Relaxed structures: P63/mmc VP(10-10) on Pnma CoB(110)

5 cells of VP(10-10) on 4 of CoB(110), with [0001] along [1-10]; the film is strained by −1.1% and −4.1% in the plane and +2.8% along its normal. The learned potential PET-MAD placed the film on the substrate, for up to three pairs of terminations. DFT then relaxed up to 6 Å on each side of the interface, with the rest of the substrate held and the rest of the film rigid, and the same atoms of each slab alone.

The interface (64 B, 64 Co, 50 P and 50 V atoms), relaxed in r2SCAN+rVV10:
228
Lattice="0 5.9427 0 -15.5198 0 0 0 0 38.4" pbc="T T F"
B -14.127 0.105 7.299
B -10.247 0.105 7.299
B -6.367 0.105 7.299
B -2.487 0.105 7.299
Co -12.126 5.48 7.624
Co -8.246 5.48 7.624
Co -4.366 5.48 7.624
Co -0.486 5.48 7.624
Co -14.998 1.758 8.048
Co -11.118 1.758 8.048
Co -7.238 1.758 8.048
Co -3.358 1.758 8.048
B -13.067 1.217 8.145
B -9.187 1.217 8.145
B -5.308 1.217 8.145
B -1.427 1.217 8.145
B -15.035 3.754 8.353
B -11.155 3.754 8.353
B -7.275 3.754 8.353
B -3.395 3.754 8.353
Co -13.093 3.146 8.8
Co -9.213 3.146 8.8
Co -5.333 3.146 8.8
Co -1.453 3.146 8.8
Co -14.079 5.446 9.214
Co -10.199 5.446 9.214
Co -6.319 5.446 9.214
Co -2.439 5.446 9.214
B -12.137 4.819 9.501
B -8.257 4.819 9.501
B -4.377 4.819 9.501
B -0.497 4.819 9.501
B -14.042 1.551 9.74
B -10.162 1.551 9.74
B -6.282 1.551 9.74
B -2.402 1.551 9.74
Co -12.14 0.894 10.139
Co -8.261 0.894 10.139
Co -4.381 0.894 10.139
Co -0.501 0.894 10.139
Co -15.038 3.268 10.458
Co -11.158 3.268 10.458
Co -7.278 3.268 10.458
Co -3.398 3.268 10.458
B -13.097 2.632 10.826
B -9.217 2.632 10.826
B -5.337 2.632 10.826
B -1.457 2.632 10.826
B -15.051 5.27 11.026
B -11.171 5.27 11.026
B -7.291 5.27 11.026
B -3.411 5.27 11.026
Co -13.098 4.632 11.418
Co -9.219 4.632 11.418
Co -5.338 4.632 11.418
Co -1.459 4.632 11.418
Co -14.066 1.05 11.766
Co -10.186 1.05 11.766
Co -6.306 1.05 11.766
Co -2.426 1.05 11.766
B -12.127 0.391 12.149
B -8.247 0.391 12.149
B -4.367 0.391 12.149
B -0.487 0.391 12.149
B -14.067 3.077 12.319
B -10.187 3.077 12.319
B -6.307 3.077 12.319
B -2.427 3.077 12.319
Co -12.132 2.444 12.714
Co -8.265 2.44 12.713
Co -4.377 2.439 12.692
Co -0.492 2.44 12.696
Co -15.025 4.775 13.093
Co -11.158 4.779 13.101
Co -7.283 4.775 13.09
Co -3.387 4.772 13.08
B -5.336 4.146 13.447
B -13.102 4.138 13.469
B -1.456 4.138 13.453
B -9.224 4.152 13.467
B -15.029 0.881 13.615
B -11.159 0.892 13.632
B -7.279 0.876 13.627
B -3.388 0.871 13.612
Co -13.088 0.248 14.043
Co -5.332 0.248 13.978
Co -1.433 0.239 14.006
Co -9.238 0.264 14.029
Co -14.077 2.565 14.391
Co -10.194 2.598 14.431
Co -6.313 2.594 14.365
Co -2.433 2.575 14.358
B -4.364 1.941 14.721
B -12.113 1.944 14.779
B -0.487 1.918 14.751
B -8.229 1.958 14.753
B -6.303 4.624 14.931
B -2.444 4.6 14.931
B -14.1 4.594 14.951
B -10.198 4.635 14.951
Co -12.158 3.995 15.327
Co -8.22 3.993 15.334
Co -4.365 3.973 15.29
Co -0.515 3.971 15.297
Co -7.268 0.384 15.647
Co -3.41 0.365 15.629
Co -15.044 0.349 15.767
Co -11.177 0.352 15.813
B -1.476 5.641 16.035
B -5.318 5.678 15.999
B -13.116 5.628 16.059
B -9.197 5.674 16.054
B -15.065 2.372 16.24
B -3.403 2.357 16.221
B -11.172 2.421 16.327
B -7.224 2.412 16.273
Co -5.339 1.734 16.548
Co -13.098 1.742 16.601
Co -1.515 1.704 16.562
Co -9.142 1.771 16.624
Co -10.124 4.006 16.947
Co -14.129 4.056 17.022
Co -6.183 4.119 17.004
Co -2.406 4.067 17.004
B -0.564 3.288 17.34
B -4.35 3.355 17.289
B -8.18 3.477 17.368
B -12.172 3.43 17.511
P -2.312 0.13 17.954
P -14.693 0.224 17.968
P -5.633 0.196 18.009
P -11.803 0.332 17.978
P -8.829 0.21 18.069
V -7.243 1.874 18.643
V -3.821 1.778 18.735
V -4.089 4.699 19.008
V -0.717 4.658 19.044
V -0.85 1.701 19.055
V -13.294 1.782 19.065
V -10.273 1.779 19.074
V -10.336 4.735 19.099
V -7.205 4.766 19.14
V -13.218 4.77 19.207
P -5.588 3.156 19.909
P -2.41 3.228 19.942
P -8.706 3.22 19.996
P -14.812 3.204 20.052
P -11.776 3.219 20.083
P -4.004 0.31 20.776
P -7.123 0.364 20.82
P -13.316 0.309 20.944
P -10.224 0.303 20.906
P -0.888 0.251 20.865
V -5.567 4.735 21.711
V -2.447 1.75 21.804
V -14.865 4.721 21.838
V -11.774 4.735 21.85
V -8.633 4.743 21.792
V -2.479 4.726 21.777
V -14.889 1.751 21.87
V -11.749 1.765 21.892
V -8.689 1.772 21.877
V -5.547 1.758 21.883
P -13.324 3.241 22.801
P -7.099 3.249 22.779
P -4.005 3.25 22.767
P -10.204 3.267 22.798
P -0.925 3.251 22.782
P -14.87 0.269 23.681
P -11.766 0.269 23.681
P -8.662 0.269 23.681
P -5.558 0.269 23.681
P -2.454 0.269 23.681
V -13.318 1.755 24.632
V -10.214 1.755 24.632
V -7.11 1.755 24.632
V -4.006 1.755 24.632
V -0.902 1.755 24.632
V -13.318 4.726 24.632
V -10.214 4.726 24.632
V -7.11 4.726 24.632
V -4.006 4.726 24.632
V -0.902 4.726 24.632
P -14.87 3.241 25.582
P -11.766 3.241 25.582
P -8.662 3.241 25.582
P -5.558 3.241 25.582
P -2.454 3.241 25.582
P -13.319 0.269 26.458
P -10.215 0.269 26.458
P -7.111 0.269 26.458
P -4.007 0.269 26.458
P -0.903 0.269 26.458
V -14.872 1.738 27.407
V -11.768 1.738 27.407
V -8.664 1.738 27.407
V -5.56 1.738 27.407
V -2.456 1.738 27.407
V -14.872 4.741 27.406
V -11.768 4.741 27.406
V -8.664 4.741 27.406
V -5.56 4.741 27.406
V -2.456 4.741 27.406
P -13.318 3.239 28.291
P -10.214 3.239 28.291
P -7.11 3.239 28.291
P -4.006 3.239 28.291
P -0.902 3.239 28.291
P -14.873 0.269 29.31
P -11.769 0.269 29.31
P -8.665 0.269 29.31
P -5.561 0.269 29.31
P -2.457 0.269 29.31
V -13.323 1.833 30.086
V -10.219 1.833 30.086
V -7.115 1.833 30.086
V -4.011 1.833 30.086
V -0.907 1.833 30.086
V -13.323 4.644 30.085
V -10.219 4.644 30.085
V -7.115 4.644 30.085
V -4.011 4.644 30.085
V -0.907 4.644 30.085
P -14.873 3.239 31.211
P -11.769 3.239 31.211
P -8.665 3.239 31.211
P -5.561 3.239 31.211
P -2.457 3.239 31.211

The strained slab of P63/mmc VP(10-10) alone (50 P and 50 V atoms), relaxed in r2SCAN+rVV10:
100
Lattice="0 5.9427 0 -15.5198 0 0 0 0 26.88" pbc="T T F"
P -14.869 0.258 6.846
P -11.765 0.258 6.846
P -8.661 0.258 6.846
P -5.557 0.258 6.846
P -2.453 0.258 6.846
V -13.317 1.687 7.926
V -10.213 1.687 7.926
V -7.109 1.687 7.926
V -4.005 1.687 7.926
V -0.901 1.687 7.926
V -13.317 4.772 7.926
V -10.213 4.772 7.926
V -7.109 4.772 7.926
V -4.005 4.772 7.926
V -0.901 4.772 7.926
P -14.868 3.229 8.753
P -11.765 3.229 8.753
P -8.661 3.229 8.753
P -5.557 3.229 8.753
P -2.453 3.229 8.753
P -13.316 0.258 9.71
P -10.212 0.258 9.71
P -7.108 0.258 9.71
P -4.004 0.258 9.71
P -0.9 0.258 9.71
V -14.868 1.756 10.64
V -11.764 1.756 10.64
V -8.66 1.756 10.64
V -5.556 1.756 10.64
V -2.452 1.756 10.64
V -14.868 4.703 10.64
V -11.764 4.703 10.64
V -8.66 4.703 10.64
V -5.556 4.703 10.64
V -2.452 4.703 10.64
P -13.316 3.229 11.591
P -10.212 3.229 11.591
P -7.108 3.229 11.591
P -4.004 3.229 11.591
P -0.9 3.229 11.591
P -14.867 0.258 12.49
P -11.764 0.258 12.49
P -8.659 0.258 12.49
P -5.556 0.258 12.49
P -2.452 0.258 12.49
V -13.316 1.744 13.44
V -10.212 1.744 13.44
V -7.108 1.744 13.44
V -4.004 1.744 13.44
V -0.9 1.744 13.44
V -13.316 4.715 13.44
V -10.212 4.715 13.44
V -7.108 4.715 13.44
V -4.004 4.715 13.44
V -0.9 4.715 13.44
P -14.867 3.229 14.391
P -11.764 3.229 14.391
P -8.659 3.229 14.391
P -5.556 3.229 14.391
P -2.452 3.229 14.391
P -13.316 0.258 15.266
P -10.212 0.258 15.266
P -7.108 0.258 15.266
P -4.004 0.258 15.266
P -0.9 0.258 15.266
V -14.87 1.727 16.215
V -11.766 1.727 16.215
V -8.662 1.727 16.215
V -5.558 1.727 16.215
V -2.454 1.727 16.215
V -14.869 4.73 16.214
V -11.765 4.73 16.214
V -8.661 4.73 16.214
V -5.557 4.73 16.214
V -2.453 4.73 16.214
P -13.316 3.228 17.1
P -10.212 3.228 17.1
P -7.108 3.228 17.1
P -4.004 3.228 17.1
P -0.9 3.228 17.1
P -14.87 0.258 18.119
P -11.766 0.258 18.119
P -8.662 0.258 18.119
P -5.558 0.258 18.119
P -2.454 0.258 18.119
V -13.32 1.822 18.894
V -10.217 1.822 18.894
V -7.113 1.822 18.894
V -4.009 1.822 18.894
V -0.905 1.822 18.894
V -13.32 4.633 18.893
V -10.216 4.633 18.893
V -7.112 4.633 18.893
V -4.008 4.633 18.893
V -0.904 4.633 18.893
P -14.87 3.228 20.02
P -11.766 3.228 20.02
P -8.662 3.228 20.02
P -5.558 3.228 20.02
P -2.454 3.228 20.02

The interface (64 B, 64 Co, 50 P and 50 V atoms), relaxed in r2SCAN+rVV10:
228
Lattice="0 5.9427 0 -15.5198 0 0 0 0 38.4" pbc="T T F"
Co -14.042 4.021 7.434
Co -10.162 4.021 7.434
Co -6.282 4.021 7.434
Co -2.402 4.021 7.434
B -12.095 3.427 7.601
B -8.215 3.427 7.601
B -4.335 3.427 7.601
B -0.455 3.427 7.601
B -14.098 0.005 7.782
B -10.219 0.005 7.782
B -6.339 0.005 7.782
B -2.459 0.005 7.782
Co -12.127 5.376 8.201
Co -8.247 5.376 8.201
Co -4.367 5.376 8.201
Co -0.487 5.376 8.201
Co -15.023 1.722 8.474
Co -11.143 1.722 8.474
Co -7.263 1.722 8.474
Co -3.383 1.722 8.474
B -13.099 1.132 8.703
B -9.219 1.132 8.703
B -5.339 1.132 8.703
B -1.459 1.132 8.703
B -15.018 3.726 9.075
B -11.138 3.726 9.075
B -7.258 3.726 9.075
B -3.378 3.726 9.075
Co -13.066 3.071 9.425
Co -9.185 3.071 9.425
Co -5.306 3.071 9.425
Co -1.426 3.071 9.425
Co -14.062 5.479 9.828
Co -10.182 5.479 9.828
Co -6.302 5.479 9.828
Co -2.422 5.479 9.828
B -12.113 4.836 10.165
B -8.233 4.836 10.165
B -4.353 4.836 10.165
B -0.473 4.836 10.165
B -14.068 1.536 10.31
B -10.188 1.536 10.31
B -6.308 1.536 10.31
B -2.428 1.536 10.31
Co -12.133 0.907 10.712
Co -8.253 0.907 10.712
Co -4.373 0.907 10.712
Co -0.493 0.907 10.712
Co -15.036 3.249 11.088
Co -11.156 3.249 11.088
Co -7.276 3.249 11.088
Co -3.396 3.249 11.088
B -13.107 2.594 11.465
B -9.227 2.594 11.465
B -5.348 2.594 11.465
B -1.468 2.594 11.465
B -15.039 5.282 11.646
B -11.159 5.282 11.646
B -7.279 5.282 11.646
B -3.399 5.282 11.646
Co -13.086 4.636 12.008
Co -9.206 4.636 12.008
Co -5.326 4.636 12.008
Co -1.446 4.636 12.008
Co -14.074 1.025 12.389
Co -10.194 1.025 12.389
Co -6.314 1.025 12.389
Co -2.434 1.025 12.389
B -0.49 0.404 12.744
B -12.13 0.395 12.769
B -8.254 0.402 12.777
B -4.376 0.405 12.751
B -14.065 3.083 12.936
B -10.2 3.079 12.944
B -6.318 3.076 12.939
B -2.431 3.083 12.923
Co -12.146 2.442 13.335
Co -8.26 2.446 13.343
Co -4.38 2.459 13.312
Co -0.493 2.46 13.308
Co -15.032 4.772 13.692
Co -7.28 4.779 13.714
Co -3.39 4.779 13.673
Co -11.165 4.771 13.751
B -13.084 4.136 14.096
B -9.223 4.145 14.065
B -5.334 4.149 14.051
B -1.441 4.142 14.059
B -15.037 0.889 14.198
B -3.385 0.887 14.203
B -11.175 0.875 14.258
B -7.255 0.874 14.259
Co -13.104 0.238 14.61
Co -1.444 0.235 14.562
Co -5.32 0.255 14.603
Co -9.213 0.263 14.671
Co -14.071 2.599 15.033
Co -10.239 2.598 15.031
Co -6.281 2.578 15.03
Co -2.408 2.581 14.986
B -4.34 1.947 15.349
B -0.507 1.942 15.338
B -12.152 1.923 15.425
B -8.155 1.923 15.405
B -14.078 4.622 15.521
B -6.267 4.616 15.519
B -2.416 4.629 15.492
B -10.165 4.575 15.566
Co -4.327 3.955 15.891
Co -8.214 3.903 15.957
Co -0.501 3.939 15.992
Co -15.081 0.343 16.211
Co -3.343 0.358 16.228
Co -12.157 3.889 16.216
Co -11.227 0.271 16.358
Co -7.205 0.259 16.439
B -9.216 5.601 16.696
B -13.201 5.723 16.699
B -5.258 5.707 16.678
B -1.484 5.704 16.697
B -15.05 2.279 16.802
B -3.286 2.341 16.786
Co -9.235 1.643 16.981
B -11.153 2.221 16.958
B -7.211 2.332 17.019
Co -5.174 1.775 17.205
Co -13.204 1.71 17.269
Co -1.411 1.747 17.265
P -7.484 4.447 17.926
P -10.62 4.573 17.919
P -13.544 4.322 18.037
P -1.302 4.296 18.045
P -4.487 4.406 17.989
V -15.157 0.043 18.697
V -2.818 0.007 18.771
V -9.033 2.953 18.824
V -9.023 0.023 18.913
V -15.151 2.971 18.907
V -6 5.94 18.898
V -12.121 0.023 18.961
V -11.984 3.011 19.008
V -2.986 2.955 18.957
V -6.067 2.998 19.091
P -1.28 1.477 19.751
P -4.463 1.449 19.858
P -13.639 1.493 19.854
P -10.534 1.475 19.918
P -7.536 1.484 19.92
P -15.231 4.495 20.707
P -2.839 4.493 20.725
P -12.139 4.486 20.802
P -9.054 4.467 20.753
P -5.945 4.501 20.813
V -1.272 2.974 21.624
V -13.694 0.017 21.714
V -10.583 0.014 21.738
V -7.52 0.014 21.742
V -4.386 0.014 21.738
V -1.281 0.016 21.678
V -13.713 2.98 21.68
V -10.593 2.982 21.715
V -7.491 2.981 21.718
V -4.376 2.978 21.679
P -15.261 1.498 22.65
P -12.151 1.502 22.67
P -9.046 1.505 22.678
P -5.936 1.495 22.672
P -2.817 1.501 22.652
P -13.699 4.466 23.555
P -10.595 4.466 23.555
P -7.491 4.466 23.555
P -4.387 4.466 23.555
P -1.283 4.466 23.555
V -15.251 0.009 24.506
V -12.147 0.009 24.506
V -9.043 0.009 24.506
V -5.939 0.009 24.506
V -2.835 0.009 24.506
V -15.251 2.981 24.506
V -12.147 2.981 24.506
V -9.043 2.981 24.506
V -5.939 2.981 24.506
V -2.835 2.981 24.506
P -13.699 1.495 25.456
P -10.595 1.495 25.456
P -7.491 1.495 25.456
P -4.387 1.495 25.456
P -1.283 1.495 25.456
P -15.252 4.466 26.332
P -12.148 4.466 26.332
P -9.044 4.466 26.332
P -5.94 4.466 26.332
P -2.836 4.466 26.332
V -13.701 2.995 27.28
V -10.597 2.995 27.28
V -7.493 2.995 27.28
V -4.389 2.995 27.28
V -1.285 2.995 27.28
V -13.701 5.935 27.281
V -10.597 5.935 27.281
V -7.493 5.935 27.281
V -4.389 5.935 27.281
V -1.285 5.935 27.281
P -15.251 1.494 28.165
P -12.147 1.494 28.165
P -9.043 1.494 28.165
P -5.939 1.494 28.165
P -2.835 1.494 28.165
P -13.702 4.466 29.184
P -10.598 4.466 29.184
P -7.494 4.466 29.184
P -4.39 4.466 29.184
P -1.286 4.466 29.184
V -15.256 0.087 29.959
V -12.152 0.087 29.959
V -9.048 0.087 29.959
V -5.944 0.087 29.959
V -2.84 0.087 29.959
V -15.256 2.899 29.959
V -12.152 2.899 29.959
V -9.048 2.899 29.959
V -5.944 2.899 29.959
V -2.84 2.899 29.959
P -13.702 1.493 31.085
P -10.598 1.493 31.085
P -7.494 1.493 31.085
P -4.39 1.493 31.085
P -1.286 1.493 31.085
